Relaxed surfaces of CsLiGa2Se2Te2 (C2/m)

Miller indices refer to the conventional cell with roughly a = 20.1 Å, b = 6.3 Å, c = 7.9 Å, beta = 98.8°. A slab's termination, or an adsorbate's site, needn't be the most stable one. Unless it was free, the lattice is the bulk crystal's, which may come from another functional.

A (11-3) slab (10 Cs, 20 Ga, 10 Li, 20 Se and 20 Te atoms), relaxed in r2SCAN+rVV10 with the first 28 atoms held:
80
Lattice="10.5147 0 0 -3.7615 19.2999 0 0 0 29.2013" pbc="T T F"
Cs -0.686 17.26 12.695
Te 6.169 0.469 12.77
Li 1.215 3.959 12.768
Se 6.126 18.453 12.864
Ga 5.328 9.588 13.148
Te 7.048 14.444 13.07
Ga 8.559 1.082 13.613
Te 3.079 15.526 13.691
Se 4 11.517 13.897
Li 2.158 6.711 13.994
Te 7.718 10.201 13.992
Cs 0.297 12.71 14.066
Se 4.585 7.539 14.29
Ga 6.27 12.335 14.373
Ga 9.494 3.809 14.829
Se 0.664 8.605 14.912
Cs 4.951 3.435 15.135
Te 8.045 5.944 15.21
Li 3.091 9.434 15.208
Se 1.248 4.628 15.304
Te 2.17 0.618 15.51
Ga 7.204 15.062 15.588
Te 8.715 1.701 16.131
Ga -0.08 6.557 16.053
Se 5.876 16.991 16.337
Li 4.033 12.185 16.434
Te -0.921 15.675 16.432
Cs 2.173 18.184 16.506
Te 3.216 3.449 8.17
Ga -2.267 17.692 8.786
Te 0.127 18.395 8.921
Se 0.204 0.405 8.967
Li 4.949 15.167 9.072
Cs 6.845 1.733 9.245
Se 7.369 15.677 9.319
Ga 2.514 1.305 9.384
Se 3.586 17.062 10.05
Ga 1.887 12.199 10.324
Se 4.137 13.06 10.296
Te 0.48 14.37 10.276
Cs 7.95 11.915 10.353
Li 6.019 17.588 10.446
Te 5.21 8.95 10.646
Ga 3.451 4.06 10.677
Te 0.931 10.059 10.973
Ga 2.855 14.968 11.147
Se 2.149 6.009 11.419
Li 0.255 1.199 11.519
Te 5.825 4.665 11.574
Cs 8.934 7.244 11.679
Se 2.683 1.955 11.755
Ga 4.426 6.838 11.921
Ga 3.849 17.64 12.421
Se 9.316 3.121 12.451
Se 6.447 13.023 16.751
Ga -2.362 17.804 16.781
Ga 0.822 9.307 17.28
Se 2.566 14.19 17.447
Cs 6.829 8.901 17.523
Te -0.576 11.48 17.627
Li 4.993 14.945 17.682
Se 3.1 10.135 17.783
Ga 2.394 1.176 18.054
Te 4.317 6.086 18.228
Ga 1.797 12.084 18.525
Te 0.038 7.194 18.555
Cs 7.813 4.23 18.848
Li 5.983 17.856 18.755
Te 4.768 1.774 18.926
Se 1.112 3.085 18.905
Ga 3.362 3.945 18.877
Se -2.099 18.382 19.151
Ga 2.735 14.84 19.817
Se 8.394 0.467 19.882
Cs -1.596 14.412 19.956
Li 0.299 0.978 20.129
Se 5.044 15.739 20.235
Te 1.36 17.049 20.281
Ga 3.753 17.752 20.416
Te 2.032 12.695 21.031
